Relaxed structures: Fm-3m Rh(111) on Pm-3m HoTl(111)

4 cells of Rh(111) on 1 of HoTl(111), with [01-1] along [10-1]; the film is strained by −1.7% and −1.7% in the plane and +1.1% along its normal. The learned potential PET-MAD placed the film on the substrate, for up to three pairs of terminations. DFT then relaxed up to 6 Å on each side of the interface, with the rest of the substrate held and the rest of the film rigid, and the same atoms of each slab alone.

The interface (Ho6Rh24Tl6), relaxed in r2SCAN+rVV10:
36
Lattice="5.2765 0 0 -2.6383 4.5696 0 0 0 38.4" pbc="T T F"
Tl 0 3.052 6.921
Ho 2.638 1.524 7.883
Tl 5.273 0 8.763
Ho -0.003 3.045 10.123
Tl 2.639 1.525 11.177
Ho 0 0 12.298
Tl 0 3.046 13.376
Ho 2.631 1.528 14.709
Tl 5.264 0.008 15.395
Ho -0.012 3.057 16.862
Tl 2.629 1.532 18.15
Ho 5.268 0.009 18.424
Rh -0.007 3.056 19.458
Rh 1.323 0.778 20.605
Rh 3.934 0.781 20.588
Rh 2.63 3.043 20.605
Rh -0.022 1.565 22.734
Rh -1.327 3.819 22.748
Rh 1.278 3.816 22.735
Rh 2.623 1.538 22.851
Rh 2.623 0.01 24.979
Rh 5.258 0.018 24.953
Rh -1.33 2.303 24.979
Rh 1.299 2.303 24.971
Rh 1.304 0.778 27.181
Rh 3.942 0.778 27.181
Rh -0.016 3.062 27.181
Rh 2.623 3.062 27.181
Rh -0.012 1.532 29.362
Rh 2.626 1.532 29.362
Rh -1.331 3.817 29.362
Rh 1.307 3.817 29.362
Rh 2.625 0.011 31.529
Rh 5.263 0.011 31.529
Rh 1.306 2.295 31.529
Rh 3.944 2.295 31.529

The strained slab of Fm-3m Rh(111) alone (Rh24), relaxed in r2SCAN+rVV10:
24
Lattice="5.2765 0 0 -2.6383 4.5696 0 0 0 24" pbc="T T F"
Rh 1.31 0.776 6.544
Rh 3.948 0.776 6.544
Rh -0.009 3.061 6.544
Rh 2.629 3.061 6.544
Rh -0.01 1.537 8.71
Rh 2.628 1.537 8.71
Rh -1.329 3.822 8.71
Rh 1.309 3.822 8.71
Rh 2.628 0.015 10.893
Rh 5.266 0.015 10.893
Rh 1.309 2.3 10.893
Rh 3.947 2.3 10.893
Rh 1.309 0.78 13.107
Rh 3.947 0.78 13.107
Rh -0.011 3.065 13.107
Rh 2.628 3.065 13.107
Rh -0.007 1.534 15.289
Rh 2.631 1.534 15.289
Rh -1.326 3.819 15.289
Rh 1.312 3.819 15.289
Rh 2.63 0.013 17.456
Rh 5.268 0.013 17.456
Rh 1.311 2.298 17.456
Rh 3.949 2.298 17.456

The interface (Ho6Rh24Tl6), relaxed in r2SCAN+rVV10:
36
Lattice="5.2765 0 0 -2.6383 4.5696 0 0 0 38.4" pbc="T T F"
Ho 0.002 0.002 6.936
Tl 0.002 3.047 7.441
Ho 2.638 1.521 8.827
Tl 0.002 0 10.033
Ho 0 3.045 11.032
Tl 2.638 1.523 12.183
Ho 0 0 13.261
Tl -0.002 3.047 14.422
Ho 2.639 1.523 15.352
Tl -2.637 4.569 16.546
Ho -0.002 3.047 18.227
Tl 2.634 1.525 18.289
Rh -2.627 4.563 20.518
Rh -1.311 2.277 20.56
Rh 1.329 2.279 20.562
Rh 0.01 4.565 20.559
Rh 0.008 3.041 22.744
Rh 3.978 0.749 22.756
Rh 1.322 0.751 22.762
Rh 2.648 3.049 22.763
Rh 2.656 1.513 24.943
Rh 0.017 1.516 24.953
Rh -1.303 3.798 24.955
Rh 1.333 3.796 24.953
Rh -1.304 2.276 27.164
Rh 1.334 2.276 27.164
Rh -2.623 4.561 27.164
Rh 0.015 4.561 27.164
Rh 1.338 0.745 29.346
Rh 3.976 0.745 29.346
Rh 0.019 3.03 29.346
Rh 2.657 3.03 29.346
Rh 0.018 1.509 31.512
Rh 2.656 1.509 31.512
Rh -1.301 3.794 31.512
Rh 1.337 3.794 31.512
